Relaxed structures from a DFT study of MgCp2 adsorbed on 4H-SiC(0001), with one OH on each top Si atom

They can include metastable forms and reference structures, such as a clean host or a free molecule. Learned potentials proposed many of the starting structures, and made any amorphous part.

A slab (C58H34MgO12Si48), relaxed in r2SCAN+rVV10 with the first 36 atoms held:
153
Lattice="10.6518 0 0 -5.3259 9.2248 0 0 0 32" pbc="T T F"
H 0 0 5
H 5.326 0 5
H 2.663 1.538 5
H 7.989 1.538 5
H 0 3.075 5
H 5.326 3.075 5
H -2.663 4.613 5
H 2.663 4.613 5
H 0 6.15 5
H 5.326 6.15 5
H -2.663 7.688 5
H 2.663 7.688 5
C 0 0 6.098
C 5.326 0 6.098
C 2.663 1.537 6.098
C 7.989 1.537 6.098
C 0 3.075 6.098
C 5.326 3.075 6.098
C -2.663 4.612 6.098
C 2.663 4.612 6.098
C 0 6.15 6.098
C 5.326 6.15 6.098
C -2.663 7.687 6.098
C 2.663 7.687 6.098
Si 3.551 0 6.729
Si 8.877 0 6.729
Si 0.888 1.537 6.729
Si 6.213 1.537 6.729
Si -1.775 3.075 6.729
Si 3.551 3.075 6.729
Si 0.888 4.612 6.729
Si 6.213 4.612 6.729
Si -1.775 6.15 6.729
Si 3.551 6.15 6.729
Si -4.438 7.687 6.729
Si 0.888 7.687 6.729
C 3.551 0.001 8.617
C 8.877 0.002 8.617
C 0.888 1.536 8.617
C 6.214 1.537 8.617
C -1.775 3.076 8.617
C 3.551 3.077 8.617
C 0.888 4.611 8.616
C 6.214 4.612 8.617
C -1.775 6.151 8.617
C 3.551 6.152 8.617
C -4.438 7.686 8.617
C 0.888 7.686 8.617
Si 2.663 1.54 9.245
Si 7.989 1.54 9.246
Si 0 3.074 9.246
Si 5.327 3.074 9.247
Si -2.663 4.614 9.247
Si 2.663 4.614 9.246
Si 0 6.148 9.246
Si 5.326 6.149 9.246
Si -2.662 7.689 9.246
Si 2.663 7.689 9.246
Si -5.326 9.223 9.245
Si 0.001 9.223 9.246
C 2.663 1.543 11.128
C 7.989 1.543 11.13
C 0.001 3.071 11.128
C 5.327 3.071 11.13
C -2.663 4.617 11.131
C 2.663 4.618 11.129
C 0.001 6.145 11.129
C 5.326 6.146 11.129
C -2.662 7.692 11.129
C 2.663 7.692 11.13
C 0.001 9.221 11.129
C 5.326 9.22 11.128
Si 1.775 0.007 11.761
Si 7.102 0.007 11.764
Si 4.439 1.531 11.763
Si 9.765 1.532 11.762
Si 1.776 3.082 11.763
Si 7.102 3.082 11.767
Si -0.887 4.606 11.764
Si 4.439 4.607 11.764
Si -3.55 6.157 11.764
Si 1.776 6.157 11.765
Si -0.886 7.681 11.763
Si 4.439 7.682 11.764
C 1.78 0.019 13.651
C 7.107 0.018 13.656
C 4.443 1.521 13.653
C 9.77 1.521 13.651
C 1.781 3.094 13.655
C 7.107 3.092 13.663
C -0.882 4.595 13.657
C 4.444 4.597 13.654
C -3.545 6.17 13.656
C 1.78 6.168 13.657
C -0.881 7.671 13.654
C 4.443 7.671 13.657
Si 2.675 1.558 14.262
Si 8.004 1.556 14.266
Si 0.012 3.054 14.264
Si 5.335 3.056 14.266
Si -2.651 4.636 14.266
Si 2.675 4.633 14.264
Si 0.012 6.131 14.266
Si 5.338 6.131 14.265
Si -2.65 7.712 14.259
Si 2.675 7.707 14.268
Si -5.313 9.207 14.262
Si 0.013 9.207 14.263
O 2.783 1.626 15.911
O 8.15 1.611 15.91
O 0.106 2.963 15.913
O 5.414 2.981 15.915
O -2.543 4.726 15.913
O 2.778 4.707 15.914
O 0.108 6.049 15.916
O 5.434 6.048 15.915
O -2.539 7.801 15.905
O 2.775 7.777 15.916
O -5.198 9.139 15.91
O 0.124 9.138 15.912
H 1.985 1.979 16.333
H -0.661 2.509 16.301
H 4.615 2.598 16.311
H 1.983 5.081 16.325
H 7.322 5.111 16.33
H -0.691 5.669 16.316
H 4.637 5.668 16.317
H 1.979 8.143 16.33
H -3.301 8.229 16.327
H -0.687 8.81 16.331
H 4.653 8.804 16.342
H 7.366 1.914 16.391
H 6.609 3.383 17.978
H -1.364 3.63 18.049
H 6.396 7.147 18.002
H -1.587 7.397 18.249
C 7.23 3.359 18.863
C -2.009 3.484 18.902
C -3.704 7.226 18.929
C -2.296 7.352 19.063
Mg -2.916 5.317 19.986
C 6.767 3.215 20.197
C 6.387 7.192 20.231
C -1.599 3.419 20.257
C -1.989 7.395 20.446
H 5.739 3.084 20.501
H 5.335 7.116 20.466
H -0.582 3.47 20.615
H -1.003 7.501 20.874
C 7.893 3.255 21.059
C -3.206 7.296 21.169
H 7.874 3.153 22.134
H -3.312 7.317 22.244

A slab (C58H34MgO12Si48), relaxed in r2SCAN+rVV10 with the first 36 atoms held:
153
Lattice="10.6518 0 0 -5.3259 9.2248 0 0 0 32" pbc="T T F"
H 0 0 5
H 5.326 0 5
H 2.663 1.538 5
H 7.989 1.538 5
H 0 3.075 5
H 5.326 3.075 5
H -2.663 4.613 5
H 2.663 4.613 5
H 0 6.15 5
H 5.326 6.15 5
H -2.663 7.688 5
H 2.663 7.688 5
C 0 0 6.098
C 5.326 0 6.098
C 2.663 1.537 6.098
C 7.989 1.537 6.098
C 0 3.075 6.098
C 5.326 3.075 6.098
C -2.663 4.612 6.098
C 2.663 4.612 6.098
C 0 6.15 6.098
C 5.326 6.15 6.098
C -2.663 7.687 6.098
C 2.663 7.687 6.098
Si 3.551 0 6.729
Si 8.877 0 6.729
Si 0.888 1.537 6.729
Si 6.213 1.537 6.729
Si -1.775 3.075 6.729
Si 3.551 3.075 6.729
Si 0.888 4.612 6.729
Si 6.213 4.612 6.729
Si -1.775 6.15 6.729
Si 3.551 6.15 6.729
Si -4.438 7.687 6.729
Si 0.888 7.687 6.729
C 3.551 0.002 8.617
C 8.877 0.001 8.617
C 0.888 1.536 8.617
C 6.214 1.536 8.617
C -1.775 3.076 8.617
C 3.551 3.076 8.617
C 0.888 4.611 8.617
C 6.214 4.611 8.617
C -1.775 6.151 8.617
C 3.551 6.151 8.617
C -4.438 7.686 8.617
C 0.888 7.686 8.617
Si 2.663 1.54 9.246
Si 7.989 1.539 9.246
Si 0 3.074 9.246
Si 5.326 3.074 9.246
Si -2.663 4.614 9.246
Si 2.663 4.614 9.246
Si 0 6.148 9.246
Si 5.326 6.148 9.246
Si -2.662 7.689 9.245
Si 2.663 7.689 9.246
Si -5.325 9.223 9.246
Si 0 9.223 9.246
C 2.663 1.543 11.129
C 7.989 1.542 11.129
C 0.001 3.071 11.129
C 5.327 3.071 11.13
C -2.663 4.617 11.129
C 2.663 4.617 11.13
C 0 6.146 11.129
C 5.326 6.146 11.129
C -2.662 7.692 11.128
C 2.663 7.692 11.129
C 0 9.221 11.129
C 5.327 9.22 11.129
Si 1.777 0.007 11.762
Si 7.101 0.007 11.764
Si 4.439 1.532 11.764
Si 9.765 1.532 11.762
Si 1.775 3.082 11.765
Si 7.102 3.082 11.764
Si -0.888 4.606 11.764
Si 4.439 4.607 11.764
Si -3.551 6.157 11.763
Si 1.775 6.157 11.765
Si -0.887 7.681 11.763
Si 4.438 7.681 11.764
C 1.783 0.018 13.652
C 7.106 0.018 13.657
C 4.444 1.522 13.656
C 9.77 1.521 13.653
C 1.78 3.093 13.659
C 7.108 3.092 13.655
C -0.883 4.596 13.656
C 4.444 4.597 13.656
C -3.546 6.169 13.654
C 1.781 6.167 13.657
C -0.882 7.67 13.655
C 4.443 7.671 13.655
Si 2.675 1.558 14.267
Si 8.002 1.558 14.263
Si 0.011 3.056 14.266
Si 5.339 3.056 14.264
Si -2.652 4.634 14.264
Si 2.675 4.633 14.266
Si 0.012 6.131 14.265
Si 5.338 6.131 14.265
Si -2.651 7.708 14.264
Si 2.675 7.707 14.265
Si -5.311 9.206 14.258
Si 0.011 9.206 14.264
O 2.783 1.631 15.914
O 8.114 1.632 15.912
O 0.101 2.981 15.917
O 5.461 2.989 15.908
O -2.561 4.722 15.914
O 2.783 4.707 15.914
O 0.116 6.056 15.914
O 5.45 6.06 15.914
O -2.541 7.783 15.912
O 2.772 7.783 15.915
O -5.197 9.132 15.903
O 0.107 9.122 15.914
H 1.988 1.992 16.335
H 7.317 1.993 16.332
H -0.71 2.628 16.318
H 1.987 5.07 16.331
H 7.299 5.129 16.303
H -0.685 5.698 16.328
H 4.668 5.676 16.338
H -3.334 8.146 16.337
H 1.971 8.15 16.321
H -0.696 8.751 16.314
H 4.66 8.78 16.33
H 4.663 2.669 16.357
H 5.887 1.189 18.006
H 7.319 3.477 18.044
H 0.046 1.16 18.101
H 3.903 8.128 18.271
C 6.211 1.727 18.886
C 6.968 2.929 18.907
C -0.331 0.715 19.01
C 4.227 8.748 19.096
Mg 8.247 1.267 19.905
C 5.946 1.356 20.23
C -0.117 1.192 20.328
C 7.168 3.297 20.261
H 5.381 0.492 20.548
C 3.969 8.492 20.466
H 0.445 2.074 20.598
H 7.695 4.174 20.608
H 3.416 7.651 20.861
C 6.536 2.326 21.078
C 9.901 0.298 21.227
H 6.5 2.331 22.158
H 9.89 0.383 22.304

A slab (C58H34MgO12Si48), relaxed in r2SCAN+rVV10 with the first 36 atoms held:
153
Lattice="10.6518 0 0 -5.3259 9.2248 0 0 0 32" pbc="T T F"
H 0 0 5
H 5.326 0 5
H 2.663 1.538 5
H 7.989 1.538 5
H 0 3.075 5
H 5.326 3.075 5
H -2.663 4.613 5
H 2.663 4.613 5
H 0 6.15 5
H 5.326 6.15 5
H -2.663 7.688 5
H 2.663 7.688 5
C 0 0 6.098
C 5.326 0 6.098
C 2.663 1.537 6.098
C 7.989 1.537 6.098
C 0 3.075 6.098
C 5.326 3.075 6.098
C -2.663 4.612 6.098
C 2.663 4.612 6.098
C 0 6.15 6.098
C 5.326 6.15 6.098
C -2.663 7.687 6.098
C 2.663 7.687 6.098
Si 3.551 0 6.729
Si 8.877 0 6.729
Si 0.888 1.537 6.729
Si 6.213 1.537 6.729
Si -1.775 3.075 6.729
Si 3.551 3.075 6.729
Si 0.888 4.612 6.729
Si 6.213 4.612 6.729
Si -1.775 6.15 6.729
Si 3.551 6.15 6.729
Si -4.438 7.687 6.729
Si 0.888 7.687 6.729
C 3.551 0.001 8.617
C 8.877 0.001 8.617
C 0.888 1.536 8.617
C 6.214 1.536 8.617
C -1.775 3.076 8.617
C 3.551 3.076 8.617
C 0.888 4.611 8.617
C 6.214 4.611 8.617
C -1.775 6.151 8.617
C 3.551 6.151 8.617
C -4.438 7.686 8.617
C 0.888 7.686 8.617
Si 2.663 1.539 9.246
Si 7.989 1.539 9.245
Si 0 3.073 9.246
Si 5.326 3.073 9.246
Si -2.663 4.614 9.246
Si 2.663 4.614 9.246
Si 0.001 6.148 9.247
Si 5.327 6.148 9.246
Si -2.663 7.689 9.246
Si 2.663 7.689 9.246
Si -5.325 9.223 9.246
Si 0 9.223 9.246
C 2.663 1.542 11.129
C 7.989 1.542 11.128
C 0.001 3.07 11.129
C 5.327 3.07 11.129
C -2.663 4.617 11.13
C 2.663 4.617 11.13
C 0.001 6.145 11.13
C 5.327 6.144 11.129
C -2.662 7.691 11.129
C 2.663 7.691 11.129
C 0 9.22 11.13
C 5.327 9.22 11.129
Si 1.777 0.006 11.764
Si 7.102 0.006 11.763
Si 4.439 1.531 11.764
Si 9.764 1.531 11.762
Si 1.776 3.081 11.765
Si 7.102 3.081 11.764
Si -0.887 4.606 11.765
Si 4.439 4.605 11.764
Si -3.55 6.156 11.765
Si 1.776 6.156 11.765
Si -0.887 7.68 11.765
Si 4.439 7.68 11.762
C 1.782 0.017 13.655
C 7.108 0.017 13.654
C 4.444 1.52 13.655
C 9.77 1.521 13.652
C 1.781 3.091 13.658
C 7.107 3.092 13.656
C -0.882 4.595 13.656
C 4.444 4.593 13.655
C -3.545 6.167 13.657
C 1.782 6.167 13.659
C -0.883 7.669 13.657
C 4.445 7.669 13.652
Si 2.676 1.556 14.266
Si 8.002 1.557 14.263
Si 0.012 3.055 14.266
Si 5.338 3.053 14.265
Si -2.651 4.633 14.266
Si 2.676 4.631 14.265
Si 0.013 6.13 14.266
Si 5.337 6.129 14.262
Si -2.651 7.707 14.27
Si 2.678 7.709 14.265
Si -5.314 9.205 14.258
Si 0.012 9.204 14.263
O 2.791 1.626 15.914
O 8.104 1.639 15.914
O 0.11 2.978 15.915
O 5.442 2.977 15.915
O -2.547 4.705 15.915
O 2.786 4.707 15.914
O 5.427 6.041 15.912
O 0.117 6.051 15.915
O -2.539 7.774 15.916
O 2.791 7.796 15.913
O -5.214 9.133 15.904
O 0.13 9.133 15.909
H 1.991 1.968 16.343
H 7.315 2.039 16.313
H -0.702 2.632 16.32
H 4.644 2.605 16.325
H 1.986 5.062 16.332
H 7.314 5.081 16.331
H 4.633 5.64 16.303
H -0.689 5.704 16.33
H 2.013 8.2 16.329
H 4.632 8.786 16.319
H -3.321 8.144 16.355
H -0.658 8.781 16.352
H 0.945 7.222 17.994
H 5.219 7.365 17.964
H 6.329 0.683 18.178
H -0.166 0.809 18.335
C 1.028 7.799 18.905
C 5.125 7.877 18.911
C 1.051 9.216 19.006
C 10.423 0.059 19.11
Mg 3.066 8.418 19.852
C 1.074 7.268 20.22
C 5.054 7.256 20.185
C 6.435 0.33 20.381
H 5.069 6.193 20.373
C 10.335 0.302 20.503
H 1.058 6.22 20.481
H 6.455 1.331 20.787
H -0.35 1.273 20.977
C 1.122 8.353 21.13
C 4.984 8.276 21.167
H 4.927 8.125 22.235
H 1.154 8.277 22.207
